Relaxed crystal structures

Li8IrO6 (R-3), relaxed in r2SCAN:
{"group": "R-3", "cell": {"a": 5.388, "c": 14.91}, "sites": [["Li", "6c", 0, 0, 0.3417], ["Li", "18f", 0.0161, 0.3677, 0.8827], ["Ir", "3a", 0, 0, 0], ["O", "18f", 0.0107, 0.3159, 0.08]]}

Li3BO3 (P63/m), relaxed in r2SCAN:
{"group": "P6_3/m", "cell": {"a": 5.623, "c": 4.336}, "sites": [["B", "2c", "1/3", "2/3", 0.25], ["Li", "6h", 0.739, 0.6546, 0.25], ["O", "6h", 0.1031, 0.6958, 0.25]]}

Li4OsO5 (P-1), relaxed in r2SCAN:
{"group": "P-1", "cell": {"a": 5.038, "b": 7.728, "c": 5.016, "alpha": 101.14, "beta": 101.02, "gamma": 108.71}, "sites": [["Li", "1c", 0, 0.5, 0], ["Li", "1b", 0, 0, 0.5], ["Li", "2i", 0.8107, 0.3138, 0.4326], ["Li", "2i", 0.3984, 0.3991, 0.6926], ["Li", "2i", 0.589, 0.0967, 0.7827], ["Os", "2i", 0.2122, 0.2134, 0.1058], ["O", "2i", 0.8235, 0.0448, 0.134], ["O", "2i", 0.5685, 0.3377, 0.0531], ["O", "2i", 0.1922, 0.4347, 0.3358], ["O", "2i", 0.3837, 0.1539, 0.4284], ["O", "2i", 0.0047, 0.2472, 0.7784]]}

Li4OsO5 (C2/c), relaxed in r2SCAN:
{"group": "C2/c", "cell": {"a": 5.034, "b": 14.395, "c": 5.723, "beta": 124.42}, "sites": [["Os", "4e", 0, 0.1017, 0.75], ["O", "4a", 0, 0, 0], ["O", "8f", 0.0034, 0.1923, 0.5147], ["O", "8f", 0.4515, 0.0976, 0.9758], ["Li", "4e", 0, 0.1029, 0.25], ["Li", "4e", 0, 0.2945, 0.25], ["Li", "4e", 0, 0.3005, 0.75], ["Li", "4e", 0, 0.4996, 0.25]]}

Li4OsO5 (P-1), relaxed in r2SCAN:
{"group": "P-1", "cell": {"a": 5.041, "b": 7.633, "c": 5.727, "alpha": 100.68, "beta": 124.43, "gamma": 70.64}, "sites": [["Os", "2i", 0.8968, 0.204, 0.7461], ["O", "1a", 0, 0, 0], ["O", "1b", 0, 0, 0.5], ["O", "2i", 0.8113, 0.3827, 0.5155], ["O", "2i", 0.8028, 0.3863, 0.9867], ["O", "2i", 0.3518, 0.1947, 0.9813], ["O", "2i", 0.4503, 0.1961, 0.5308], ["Li", "2i", 0.9033, 0.2049, 0.2499], ["Li", "2i", 0.6955, 0.5897, 0.2392], ["Li", "2i", 0.7094, 0.6011, 0.7567], ["Li", "2i", 0.5002, 0.9991, 0.2491]]}
